Relaxed crystal structures

YSi2 (P6/mmm), relaxed in r2SCAN+rVV10:
{"group": "P6/mmm", "cell": {"a": 4.059, "c": 3.984}, "sites": [["Y", "1a", 0, 0, 0], ["Si", "2d", "1/3", "2/3", 0.5]]}

BeB2 (P6/mmm), relaxed in r2SCAN+rVV10:
{"group": "P6/mmm", "cell": {"a": 2.922, "c": 2.888}, "sites": [["Be", "1a", 0, 0, 0], ["B", "2d", "1/3", "2/3", 0.5]]}

BaSi2 (P6/mmm), relaxed in r2SCAN+rVV10:
{"group": "P6/mmm", "cell": {"a": 4.115, "c": 5.088}, "sites": [["Ba", "1a", 0, 0, 0], ["Si", "2d", "1/3", "2/3", 0.5]]}

KPt2 (P6/mmm), relaxed in r2SCAN+rVV10:
{"group": "P6/mmm", "cell": {"a": 4.262, "c": 4.924}, "sites": [["K", "1a", 0, 0, 0], ["Pt", "2d", "1/3", "2/3", 0.5]]}

KAu2 (P6/mmm), relaxed in r2SCAN+rVV10:
{"group": "P6/mmm", "cell": {"a": 4.638, "c": 4.305}, "sites": [["K", "1a", 0, 0, 0], ["Au", "2d", "1/3", "2/3", 0.5]]}

GaB2 (P6/mmm), relaxed in r2SCAN+rVV10:
{"group": "P6/mmm", "cell": {"a": 3.053, "c": 3.457}, "sites": [["Ga", "1a", 0, 0, 0], ["B", "2d", "1/3", "2/3", 0.5]]}

MnB2 (P6/mmm), relaxed in r2SCAN+rVV10:
{"group": "P6/mmm", "cell": {"a": 3.002, "c": 3.008}, "sites": [["Mn", "1a", 0, 0, 0], ["B", "2d", "1/3", "2/3", 0.5]]}

MnB2 (P6/mmm), relaxed in PBEsol:
{"group": "P6/mmm", "cell": {"a": 2.985, "c": 2.88}, "sites": [["Mn", "1a", 0, 0, 0], ["B", "2d", "1/3", "2/3", 0.5]]}

YBe2 (P6/mmm), relaxed in r2SCAN+rVV10:
{"group": "P6/mmm", "cell": {"a": 4.034, "c": 3.567}, "sites": [["Y", "1a", 0, 0, 0], ["Be", "2d", "1/3", "2/3", 0.5]]}

CaB2 (P6/mmm), relaxed in r2SCAN+rVV10:
{"group": "P6/mmm", "cell": {"a": 3.215, "c": 4.062}, "sites": [["Ca", "1a", 0, 0, 0], ["B", "2d", "1/3", "2/3", 0.5]]}
